Relaxed structures: amorphous SiO2/HfO2 with an oxide layer of 75% Dy and 25% Mo

Each slab has the added oxide between SiO2 below and HfO2 above. Learned potentials melted, quenched and relaxed it. DFT then relaxed only its middle, for up to 12 steps.

A slab (Dy6Hf24Mo2O111Si24), relaxed in r2SCAN:
167
Lattice="10.5 0 0 0 10.5 0 0 0 30" pbc="T T F"
O 3.967 4.629 5.312
O 3.258 1.998 5.547
O 1.226 3.705 5.603
O 4.621 7.228 5.645
Si 2.859 3.557 5.907
O 6.643 5.344 5.975
Si 5.016 5.669 6.059
O 6.356 9.007 6.309
O 9.648 1.973 6.375
O 9.304 4.615 6.355
O 8.404 7.239 6.413
O 3.869 9.921 6.364
O 8.76 9.915 6.536
Si 10.417 3.417 6.585
Si 4.815 8.59 6.579
Si 8.084 5.656 6.74
Si 3.644 0.997 6.794
Si 7.81 8.662 6.941
Si 8.967 0.831 7.324
O 5.014 1.647 7.382
O 2.965 3.715 7.518
O 4.716 5.544 7.637
O 2.458 1.23 7.936
O 7.546 1.38 7.882
O 0.539 3.223 8.104
O 4.599 8.04 8.108
O 2.336 6.853 8.292
O 8.011 5.58 8.368
Si 6.07 1.26 8.529
Si 2.073 2.758 8.47
Si 3.93 6.607 8.534
O 9.85 0.458 8.618
O 7.625 8.585 8.574
O 5.637 10.237 8.898
O 10.43 6.488 9.092
O 0.984 8.976 9.184
Si 1.251 7.375 9.382
Si 9.059 5.786 9.574
Si 6.659 9.261 9.683
O 5.965 2.212 9.81
Si 0.158 10.196 9.797
O 2.236 2.982 10.049
O 4.12 6.298 10.106
O 9.342 4.313 10.181
O 1.082 0.767 10.595
O 6.097 8.051 10.597
O 8.34 6.643 10.735
O 7.476 10.236 10.723
O 1.766 7.074 10.872
O 9.829 9.509 11.011
Si 1.508 2.167 11.248
Si 6.441 2.197 11.36
O 8.123 2.199 11.362
Si 9.148 3.444 11.513
Si 3.209 6.518 11.476
Si 7.126 7.275 11.568
O 0.185 2.967 11.906
O 6.059 3.691 11.922
Si 8.535 9.806 11.909
O 3.005 5.083 12.176
O 5.69 1.131 12.259
O 2.471 2.085 12.529
O 3.737 7.588 12.548
O 7.788 8.44 12.508
O 6.484 6.197 12.564
O 8.471 4.396 12.656
Si 6.888 4.665 12.869
O 8.915 10.44 13.349
Dy 3.916 0.545 13.353
Dy 1.902 4.115 13.62
O 2.189 9.858 14.035
O 1.347 6.423 14.214
O 6.47 4.404 14.443
O 10.241 4.515 14.454
O 5.284 9.52 14.543
O 9.187 7.25 14.576
Dy 3.025 7.941 14.562
Si 10.363 6.226 14.845
Dy 7.846 9.051 14.776
Dy 0.405 0.344 14.932
O 1.288 2.446 15.182
O 3.579 4.215 15.261
O 4.935 6.661 15.406
O 4.279 1.245 15.492
Mo 5.144 4.969 15.601
O 9.442 1.973 15.824
Si 5.319 0.013 15.853
O 6.879 0.478 15.962
Mo 10.332 3.57 16.116
O 9.257 9.865 16.235
O 10.442 5.792 16.414
O 2.312 7.572 16.734
O 1.525 0.074 16.758
Dy 2.748 1.907 17.061
O 8.955 3.925 17.198
O 5.612 4.618 17.243
O 4.849 9.72 17.154
Hf 8.393 0.766 17.348
O 1.216 3.784 17.303
Hf 1.467 6.098 17.745
Hf 1.95 9.279 18.252
O 0.586 7.619 18.649
O 9.777 1.721 18.674
O 3.996 2.842 18.744
O 6.647 7.636 18.733
O 7.249 10.363 18.695
O 3.039 0.483 18.795
O 7.182 2.472 18.846
Hf 5.475 9.194 19.001
O 2.777 5.622 19.12
O 3.591 8.335 19.106
Hf 9.03 3.686 19.262
Hf 5.66 3.846 19.289
O 7.526 4.94 19.585
O 10.404 5.156 19.562
O 0.825 9.916 19.761
Hf 3.639 1.555 20.345
O 5.295 0.179 20.407
O 5.191 5.453 20.378
Hf 6.936 6.689 20.411
Hf 3.611 6.807 20.447
Hf 10.458 0.954 20.515
Hf 7.16 1.092 20.478
Hf 0.031 6.91 20.459
O 8.75 0.051 20.898
O 1.774 2.154 20.893
O 5.415 2.67 20.939
O 8.742 7.566 20.919
O 8.848 2.664 20.974
O 5.357 7.952 20.962
O 1.82 7.579 21.059
O 0.057 1.344 22.615
O 3.562 1.344 22.62
O 7.059 1.346 22.618
O 0.06 6.593 22.616
O 3.562 6.594 22.619
O 7.055 6.595 22.62
O 0.061 3.869 22.811
O 3.563 3.871 22.811
O 7.056 3.872 22.813
O 0.06 9.121 22.811
O 3.562 9.121 22.812
O 7.058 9.123 22.81
Hf 1.812 2.755 23.099
Hf 5.309 2.754 23.103
Hf 8.809 2.755 23.1
Hf 1.81 8.007 23.097
Hf 5.31 8.004 23.101
Hf 8.809 8.007 23.1
Hf 0.061 0.094 24.2
Hf 3.562 0.09 24.203
Hf 7.061 0.092 24.202
Hf 0.061 5.341 24.199
Hf 3.562 5.341 24.202
Hf 7.059 5.34 24.204
O 1.806 1.387 24.573
O 5.314 1.385 24.578
O 8.812 1.385 24.575
O 1.813 4.193 24.626
O 5.308 4.191 24.634
O 8.809 4.191 24.626
O 1.807 6.635 24.569
O 5.31 6.634 24.576
O 8.812 6.632 24.57
O 1.813 9.445 24.624
O 5.311 9.442 24.629
O 8.809 9.443 24.626

A slab (Dy6Hf24Mo2O111Si24), relaxed in r2SCAN:
167
Lattice="10.5 0 0 0 10.5 0 0 0 30" pbc="T T F"
O 2.502 4.258 5.227
O 5.231 5.897 5.449
O 10.445 3.09 5.645
Si 3.899 4.96 5.877
O 7.493 2.953 6.071
O 7.966 6.501 6.106
Si 1.437 3.488 6.24
O 4.702 3.563 6.204
Si 9.06 3.06 6.586
Si 6.396 6.218 6.593
O 0.376 6.528 6.619
O 3.147 6.063 6.849
O 2.119 2.193 6.904
Si 6.14 3.351 6.953
Si 9.309 6.097 6.989
O 9.16 4.525 7.23
O 5.918 7.503 7.449
O 6.425 4.864 7.53
Si 1.668 5.991 7.539
O 9.197 1.808 7.619
O 1.319 4.409 7.6
O 5.834 2.175 8.023
O 5.696 10.062 8.187
O 3.481 0.656 8.269
O 9.209 6.753 8.437
Si 2.323 1.757 8.457
Si 6.169 8.598 8.608
Si 5.029 0.92 8.687
O 7.749 8.847 8.8
O 0.892 1.212 8.978
O 1.892 6.64 9.019
Si 9.854 1.72 9.102
O 2.855 2.891 9.473
Si 8.801 7.873 9.536
O 9.849 3.198 9.759
O 5.471 7.948 9.898
O 10.131 8.686 10.005
O 9.256 0.652 10.152
O 5.124 1.065 10.305
Si 1.763 6.138 10.558
O 0.313 5.415 10.84
O 7.914 7.329 10.829
O 2.899 5.009 10.911
Si 10.183 10.045 10.947
Si 2.716 3.424 10.98
Si 10.272 3.9 11.155
Si 6.267 7.521 11.241
O 1.069 0.107 11.549
O 1.996 7.379 11.542
O 1.21 3.104 11.653
Si 5.005 1.423 11.878
O 3.681 2.517 11.942
O 5.961 6.15 11.95
O 9.058 3.863 12.185
O 5.941 8.789 12.22
O 9.316 9.602 12.248
O 6.366 1.781 12.566
O 4.213 0.243 12.774
Dy 7.758 5.628 13.019
Dy 1.875 1.285 13.129
Si 2.181 7.531 13.151
Si 4.869 9.286 13.342
O 3.498 8.403 13.465
Si 9.751 8.688 13.49
O 8.783 7.438 13.643
O 0.836 8.342 13.652
O 2.273 6.059 13.797
Dy 7.932 2.513 13.942
O 10.196 1.432 14.168
O 6.343 4.015 14.191
O 2.514 3.276 14.465
O 8.809 4.515 14.704
O 5.661 9.342 14.711
O 9.339 9.612 14.798
O 6.624 6.443 14.946
O 1.713 0.295 15.267
Mo 2.504 4.809 15.273
O 4.329 5.454 15.296
Si 5.939 5.022 15.369
Dy 7.473 8.323 15.474
O 0.701 5.081 15.573
Mo 0.035 0.437 15.68
Si 9.609 5.06 15.947
O 7.832 1.987 16.053
O 9.418 6.627 16.419
O 2.37 7.359 16.4
O 10.241 1.694 16.92
O 6.218 4.766 16.936
Dy 4.524 7.248 16.903
O 2.729 4.414 17.002
O 10.34 9.507 17.004
O 9.435 3.99 17.186
Hf 0.645 7.513 17.168
O 6.303 8.389 17.197
Si 8.627 2.296 17.404
O 8.424 0.875 18.438
O 0.798 6.041 18.607
O 7.921 3.162 18.733
O 4.493 5.934 18.689
O 4.202 8.511 18.812
O 4.393 0.618 18.87
O 1.116 8.562 18.904
Dy 6.244 9.777 18.875
O 1.159 0.607 18.977
O 4.534 3.404 18.984
Hf 6.242 4.684 19.01
O 8.051 5.767 18.973
O 8.285 8.681 19.035
O 1.04 3.486 19.064
Hf 2.829 4.553 19.121
Hf 9.776 4.698 19.24
Hf 9.881 9.959 19.204
Hf 2.812 10.009 19.407
Hf 4.612 1.983 20.422
Hf 7.985 7.248 20.418
Hf 4.498 7.253 20.415
O 6.388 0.877 20.504
Hf 1.077 2.031 20.469
Hf 8.012 1.985 20.465
O 2.717 6.089 20.5
O 6.191 6.106 20.535
Hf 1.01 7.253 20.5
O 9.766 0.894 20.659
O 9.818 6.15 20.71
O 6.374 3.424 20.825
O 6.215 8.585 20.795
O 2.833 0.891 20.861
O 2.819 3.393 20.874
O 9.695 3.436 20.852
O 2.774 8.644 20.947
O 9.961 8.718 20.909
O 1.047 2.264 22.553
O 4.545 2.264 22.554
O 8.047 2.266 22.553
O 1.048 7.514 22.555
O 4.546 7.514 22.557
O 8.05 7.515 22.556
O 4.551 4.79 22.75
O 8.052 4.793 22.747
O 1.051 10.04 22.75
O 4.551 10.04 22.75
O 8.051 10.041 22.747
O 1.053 4.791 22.75
Hf 2.801 3.676 23.04
Hf 6.302 3.677 23.037
Hf 9.801 3.678 23.038
Hf 2.8 8.926 23.041
Hf 6.301 8.928 23.039
Hf 9.8 8.927 23.04
Hf 1.051 1.013 24.138
Hf 4.552 1.013 24.138
Hf 8.052 1.014 24.136
Hf 1.053 6.262 24.14
Hf 4.553 6.261 24.14
Hf 8.053 6.262 24.139
O 2.797 2.306 24.513
O 6.298 2.307 24.509
O 9.798 2.307 24.509
O 2.798 7.556 24.515
O 6.299 7.557 24.511
O 9.801 7.557 24.513
O 2.804 5.114 24.565
O 6.304 5.115 24.563
O 9.802 5.116 24.563
O 2.802 10.364 24.564
O 6.303 10.366 24.563
O 9.801 10.365 24.563

A slab (Dy6Hf24Mo2O111Si24), relaxed in r2SCAN:
167
Lattice="10.5 0 0 0 10.5 0 0 0 29" pbc="T T F"
O 4.016 4.548 5.077
O 9.2 5.596 5.149
O 1.372 5.433 5.196
O 5.059 8.904 5.158
O 6.581 5.103 5.283
O 3.246 7.139 5.257
O 7.426 7.683 5.322
O 5.934 2.507 5.441
O 7.062 10.428 5.395
O 8.515 2.015 5.544
O 2.529 9.743 5.535
O 0.161 3.307 5.717
Si 5.436 4.038 5.748
Si 2.9 5.617 5.664
Si 7.759 6.128 5.731
O 0.315 0.647 5.847
Si 3.629 8.592 5.829
Si 6.535 8.962 5.824
Si 0.003 4.905 5.87
Si 7.073 1.446 5.975
Si 9.963 1.967 6.247
Si 1.467 10.311 6.62
O 2.956 5.472 7.29
O 7.894 6.068 7.342
O 0.84 8.974 7.338
O 5.168 4.098 7.364
O 10.377 5.223 7.469
O 3.792 8.636 7.464
O 6.391 8.9 7.463
O 7.075 1.338 7.593
O 2.117 0.875 7.694
O 5.305 6.587 7.823
O 9.82 1.981 7.867
Si 4.356 5.309 8.088
O 4.625 1.343 8.172
Si 5.158 8.145 8.206
Si 9.157 5.873 8.322
Si 10.38 8.778 8.649
O 9.616 7.384 8.692
O 9.344 10.029 8.709
Si 6.087 1.414 8.821
Si 3.172 1.195 8.884
Si 9.596 1.075 9.203
O 5.882 2.85 9.644
O 4.232 4.975 9.647
O 8.892 5.049 9.703
O 3.181 2.596 9.778
O 5.111 8.502 9.788
O 6.308 0.266 9.884
O 0.861 8.852 9.94
O 2.912 0.07 10.033
O 8.399 1.738 9.998
O 0.437 0.948 10.176
Si 4.45 3.49 10.235
Si 1.423 10.212 10.6
Si 5.996 9.473 10.796
Si 9.249 5.191 11.335
Dy 7.359 2.901 11.354
O 0.175 5.958 11.448
O 7.202 8.661 11.396
O 4.935 3.635 11.782
O 9.241 3.678 12.001
O 7.993 5.892 12.021
O 2.844 5.667 12.107
O 5.332 10.238 12.13
O 1.482 9.911 12.196
Si 1.315 5.942 12.602
O 7.325 1.521 12.984
Hf 4.233 4.896 13.246
Dy 7.391 7.567 13.207
Si 6.2 0.384 13.359
O 0.932 4.508 13.392
O 1.361 7.279 13.502
O 9.452 8.418 13.532
Mo 0.375 9.427 13.649
O 10.147 0.53 13.834
O 5.589 6.186 13.825
O 3.05 2.909 13.932
Dy 9.35 2.594 14.142
O 5.137 1.177 14.327
O 6.852 9.74 14.312
Si 1.827 3.891 14.593
O 8.972 4.704 14.634
Si 4.328 2.436 14.912
O 5.217 3.826 14.865
O 2.83 5.142 14.951
O 1.187 9.271 15.177
O 0.794 3.043 15.486
O 7.627 6.934 15.527
Dy 2.139 7.272 15.701
Hf 5.791 5.739 15.894
O 0.195 6.205 15.893
O 8.179 2.024 16.002
Mo 9.013 5.729 16.069
O 4.375 7.203 16.055
Dy 7.191 0.095 16.335
O 3.802 2.03 16.345
O 7.402 4.698 16.574
O 9.481 4.358 17.587
O 2.706 9.089 17.626
O 8.695 9.609 17.596
O 5.482 4.128 17.726
O 2.526 6.468 17.721
Dy 0.486 2.772 17.794
Hf 7.597 3.047 17.775
O 9.029 6.798 17.798
O 5.899 9.265 17.785
O 6.026 6.667 17.851
O 2.412 3.738 18.021
O 6.227 1.479 18.092
Hf 4.11 7.706 18.06
Hf 4.103 2.738 18.204
Hf 7.552 7.951 18.387
O 0.861 0.788 18.525
O 8.984 1.81 18.683
O 3.844 1.022 19.248
Hf 2.256 10.084 19.253
Hf 9.516 10.483 19.254
Hf 2.247 5.333 19.367
Hf 9.469 5.485 19.435
Hf 5.626 10.473 19.405
Hf 5.843 5.308 19.462
O 0.616 6.443 19.634
O 4.116 6.403 19.644
O 7.51 3.955 19.67
O 0.492 3.91 19.8
O 4.169 9.071 19.828
O 4.22 3.864 19.925
O 7.581 6.592 19.872
O 0.526 9.221 19.897
O 7.564 9.459 19.862
O 2.333 5.099 21.503
O 5.835 5.101 21.502
O 9.333 5.099 21.501
O 2.332 10.352 21.514
O 5.835 10.351 21.512
O 9.331 10.351 21.517
O 2.333 2.571 21.701
O 5.83 2.572 21.702
O 9.331 2.572 21.703
O 2.333 7.825 21.706
O 5.832 7.824 21.706
O 9.333 7.824 21.707
Hf 0.583 3.686 21.984
Hf 4.082 3.685 21.986
Hf 7.581 3.686 21.984
Hf 0.583 8.939 21.999
Hf 4.083 8.937 21.997
Hf 7.582 8.938 21.997
Hf 2.332 1.102 23.096
Hf 5.832 1.1 23.096
Hf 9.331 1.104 23.098
Hf 2.332 6.347 23.089
Hf 5.832 6.347 23.089
Hf 9.332 6.346 23.089
O 0.582 2.247 23.513
O 4.08 2.245 23.517
O 7.58 2.247 23.515
O 0.582 5.051 23.459
O 4.083 5.051 23.459
O 7.585 5.052 23.459
O 0.582 7.492 23.518
O 4.081 7.491 23.518
O 7.58 7.492 23.517
O 0.583 10.306 23.474
O 4.086 10.303 23.471
O 7.58 10.305 23.473

A slab (Dy6Hf24Mo2O111Si24), relaxed in r2SCAN:
167
Lattice="10.5 0 0 0 10.5 0 0 0 30" pbc="T T F"
O 6.726 3.791 5.391
O 4.233 2.712 5.46
O 1.91 1.123 5.85
O 9.252 4.657 5.887
Si 5.255 3.833 6.076
O 4.84 5.424 6.054
O 0.233 6.815 6.204
O 0.331 9.541 6.226
Si 3.357 1.663 6.377
Si 7.985 3.82 6.419
O 4.16 0.255 6.605
O 8.288 2.269 6.737
O 8.543 8.26 6.679
Si 10.364 5.351 6.842
Si 10.164 8.204 6.839
Si 1.011 0.326 6.952
O 1.026 4.237 6.985
O 6.202 9.382 7.078
O 4.175 7.852 7.211
Si 4.406 6.244 7.42
Si 4.647 9.438 7.458
O 10.489 1.35 7.657
O 2.946 2.609 7.658
O 5.408 3.419 7.672
Si 7.622 9.087 7.732
O 7.623 4.59 7.809
O 3.037 5.492 7.811
Si 8.918 1.454 7.975
Si 2.288 4.052 7.986
O 8.337 10.475 8.069
O 1.908 10.267 8.176
O 9.9 5.67 8.374
O 10.433 8.205 8.453
O 5.475 5.844 8.629
Si 6.268 4.406 8.662
O 4.267 9.809 8.999
O 7.386 8.302 9.117
O 8.599 2.178 9.373
Si 10.288 6.881 9.38
O 1.755 3.859 9.487
Si 2.772 10.135 9.562
O 6.496 3.743 10.103
O 0.961 6.235 10.316
O 2.596 0.912 10.517
O 9.229 7.319 10.539
O 2.49 8.811 10.492
Si 7.802 2.906 10.551
Si 8.103 8.478 10.585
Si 1.643 4.832 10.746
O 8.716 9.972 10.878
O 8.846 3.937 11.229
O 3.136 5.146 11.251
O 7.451 1.731 11.613
O 7.091 8.223 11.825
O 0.896 3.899 11.905
Si 8.619 0.638 12.011
O 10.006 1.65 12.06
Si 2.33 8.823 12.123
O 5.166 6.573 12.166
Si 9.907 3.347 12.302
Dy 1.792 1.085 12.417
Si 3.658 6.054 12.479
O 0.967 9.615 12.457
O 2.641 7.322 12.65
Si 6.493 7.149 12.87
O 3.395 9.816 12.967
O 8.285 0.05 13.442
O 7.599 6.153 13.417
O 9.446 3.598 13.779
O 3.669 5.211 13.819
O 2.941 1.976 14.324
O 5.959 7.968 14.308
Dy 7.875 4.581 14.845
Dy 4.182 9.394 14.924
Dy 8.569 9.519 15.187
O 2.602 8.026 15.521
O 0.128 9.811 15.486
O 6.704 2.766 15.674
O 6.003 5.601 15.668
O 6.06 0.075 15.826
Dy 3.471 5.824 15.758
Si 6.211 7.172 15.841
O 1.429 5.111 15.895
Mo 2.755 2.175 16.054
O 1.101 2.261 16.278
O 7.651 7.716 16.326
O 9.3 4.602 16.535
O 3.335 0.44 16.553
O 8.494 0.742 16.635
O 4.859 7.673 16.629
Hf 1.158 8.734 16.616
Mo 6.794 1.409 16.727
O 3.725 3.677 16.653
Si 0.154 5.484 16.713
O 10.413 7.139 16.659
O 5.472 1.642 18.116
O 2.704 5.851 18.337
O 2.529 9.068 18.285
O 7.806 2.269 18.384
O 0.157 5.344 18.389
Dy 8.863 7.561 18.404
O 10.445 9.394 18.365
O 2.824 2.215 18.54
O 7.803 9.479 18.471
O 10.364 2.204 18.635
O 7.935 5.593 18.561
O 5.155 5.696 18.591
Hf 3.76 0.332 18.732
Hf 3.748 4.122 18.744
O 5.066 9.258 18.674
Hf 9.07 3.942 18.826
Hf 4.005 7.473 18.797
Hf 9.104 0.515 18.85
Hf 1.274 2.22 20.033
Hf 6.568 5.709 20.037
Hf 1.265 5.802 20.044
Hf 1.176 9.142 20.026
Hf 6.448 2.19 20.053
Hf 6.525 9.277 20.058
O 2.324 0.371 20.165
O 2.333 4.043 20.194
O 2.434 7.492 20.246
O 7.527 7.52 20.181
O 5.03 3.773 20.332
O 7.612 3.876 20.326
O 10.369 7.432 20.346
O 7.659 0.569 20.351
O 10.338 0.397 20.496
O 5.026 0.579 20.461
O 10.312 4.008 20.496
O 5.074 7.438 20.503
O 0.961 2.21 22.14
O 6.211 2.213 22.14
O 0.959 5.7 22.142
O 6.21 5.703 22.142
O 0.957 9.201 22.138
O 6.207 9.206 22.136
O 3.683 2.203 22.34
O 8.932 2.204 22.334
O 3.681 5.701 22.341
O 8.931 5.703 22.337
O 3.679 9.199 22.334
O 8.93 9.204 22.328
Hf 4.793 0.451 22.622
Hf 10.045 0.454 22.62
Hf 4.798 3.953 22.628
Hf 10.048 3.954 22.624
Hf 4.793 7.451 22.624
Hf 10.044 7.453 22.621
Hf 2.209 2.2 23.727
Hf 7.459 2.202 23.724
Hf 2.207 5.698 23.729
Hf 7.459 5.703 23.727
Hf 2.206 9.197 23.725
Hf 7.458 9.203 23.72
O 3.351 0.445 24.147
O 0.911 0.454 24.094
O 6.162 0.456 24.093
O 8.603 0.451 24.145
O 0.914 3.953 24.102
O 6.165 3.956 24.103
O 8.607 3.951 24.147
O 0.91 7.45 24.097
O 6.163 7.457 24.095
O 8.603 7.456 24.146
O 3.357 3.949 24.154
O 3.352 7.45 24.152

A slab (Dy6Hf24Mo2O111Si24), relaxed in r2SCAN:
167
Lattice="10.5 0 0 0 10.5 0 0 0 30" pbc="T T F"
O 2.177 1.953 5.154
O 4.917 3.121 5.416
O 10.025 1.533 5.572
O 7.594 2.522 5.668
O 1.139 9.95 5.674
O 7.888 10.375 5.801
Si 1.027 1.058 5.932
Si 3.613 2.255 5.926
O 4.228 0.771 6.101
Si 8.544 1.323 6.216
O 7.317 7.693 6.198
Si 6.32 3.353 6.253
O 6.665 4.953 6.26
O 0.892 7.412 6.412
O 9.104 5.886 6.533
O 3.289 8.769 6.551
Si 1.653 8.799 6.721
O 0.946 4.78 6.754
Si 7.544 6.204 6.84
Si 7.343 9.203 6.801
Si 0.102 6.146 7.062
Si 4.272 9.977 7.07
O 3.107 3.1 7.227
O 5.803 9.532 7.192
O 1.308 1.248 7.537
O 6.145 2.661 7.731
Si 2.081 4.221 7.762
O 8.712 1.345 7.861
O 3.034 5.487 8.117
O 8.376 9.32 8.081
O 1.35 9.315 8.262
O 7.179 6.339 8.419
O 3.615 0.023 8.455
Si 2.012 0.276 8.649
O 10.498 6.438 8.642
Si 8.544 0.18 8.985
O 1.224 3.606 8.978
Si 6.255 2.15 9.264
O 4.331 7.551 9.358
O 4.979 4.919 9.514
Si 3.793 6.02 9.454
O 7.069 0.747 9.603
Si 7.443 6.797 9.975
O 1.72 0.744 10.13
O 4.803 2.039 10.066
O 7.018 3.333 10.078
O 9.629 0.147 10.162
Si 10.469 6.531 10.245
O 6.691 8.201 10.226
O 8.93 6.902 10.45
Si 1.012 3.666 10.567
Si 5.114 8.318 10.599
Si 6.016 4.462 10.671
O 0.303 5.064 10.928
O 3.015 6.008 10.907
O 4.771 9.808 10.943
Si 0.354 0.841 11.007
O 0.783 7.672 10.967
O 0.1 2.442 11.148
O 2.525 3.469 11.122
O 6.854 5.739 11.075
Si 3.937 2.759 11.321
O 5.085 3.818 11.839
O 4.836 7.444 11.972
Dy 5.735 0.592 12.27
Si 3.481 6.658 12.341
O 0.696 0.081 12.386
O 3.75 1.605 12.4
O 8.742 8.438 12.706
Dy 0.316 8.405 12.872
O 7.574 1.943 13.033
O 2.417 7.595 13.159
O 3.721 5.605 13.586
O 6.55 9.394 13.646
Dy 2.432 0.386 13.85
Si 7.746 8.318 13.904
O 4.49 10.492 14.066
O 7.243 6.827 14.246
O 8.913 4.397 14.254
Mo 7.732 3.117 14.37
O 6.14 3.833 14.488
O 0.341 7.008 14.772
Hf 2.132 6.174 14.855
Si 5.562 9.721 14.965
O 2.438 1.992 15.168
Dy 5.482 5.922 15.205
O 10.375 0.241 15.334
O 8.37 8.74 15.395
O 1.657 4.408 15.564
O 5.07 8.363 15.65
Dy 8.927 6.455 15.807
O 6.357 0.274 15.872
O 8.101 2.185 15.892
O 2.442 9.581 15.857
Hf 8.523 0.134 16.261
O 3.443 6.511 16.287
O 4.216 3.99 16.401
Mo 2.653 3.127 16.542
O 7.154 5.346 16.483
Hf 1.069 0.195 16.94
O 0.921 2.19 17.235
Hf 3.615 8.51 17.247
O 3.59 1.66 17.517
Dy 5.845 1.966 17.573
O 9.815 10.162 17.767
O 8.765 6.843 18.012
O 7.564 0.647 18.073
O 2.252 4.207 18.186
O 5.232 7.077 18.187
O 9.243 4.185 18.288
O 4.816 9.676 18.35
Hf 7.527 5.125 18.41
Hf 3.965 5.442 18.406
O 5.68 4.225 18.52
O 2.528 7.211 18.49
O 2.123 9.745 18.512
Hf 0.378 3.206 18.906
Hf 3.596 0.547 19.439
Hf 8.665 0.056 19.593
O 5.359 1.663 19.63
O 9.489 1.918 19.621
O 2.032 1.931 19.687
Hf 9.086 7.439 19.918
O 7.443 8.837 19.943
Hf 5.448 7.994 19.998
O 10.311 9.04 20.038
Hf 1.773 8.104 20.087
O 7.383 6.153 20.202
O 0.394 6.443 20.242
O 4.112 6.116 20.253
O 3.701 8.93 20.479
O 0.395 3.75 20.934
O 7.374 3.557 21.094
O 3.878 3.607 21.159
O 7.672 0.942 21.289
O 3.751 1.075 21.418
Hf 5.59 2.613 21.486
O 0.363 1.272 21.569
Hf 2.113 2.582 21.633
Hf 9.146 2.57 21.634
O 2.114 7.046 21.985
O 5.616 7.045 21.98
O 9.129 7.041 21.984
Hf 0.386 5.508 22.184
Hf 3.886 5.511 22.182
Hf 7.391 5.509 22.182
O 2.135 4.522 22.681
O 5.636 4.525 22.679
O 9.135 4.519 22.689
O 2.119 9.616 22.662
O 5.625 9.617 22.65
O 9.119 9.612 22.665
Hf 0.365 0.214 23.209
Hf 3.866 0.217 23.199
Hf 7.367 0.216 23.211
O 9.126 1.548 23.382
O 2.125 1.552 23.364
O 5.623 1.552 23.366
Hf 2.122 7.948 23.791
Hf 9.125 7.945 23.792
Hf 5.623 7.953 23.785
O 0.376 6.694 23.929
O 3.875 6.698 23.923
O 7.376 6.7 23.92
O 0.371 9.134 24.511
O 3.878 9.139 24.502
O 7.365 9.137 24.511
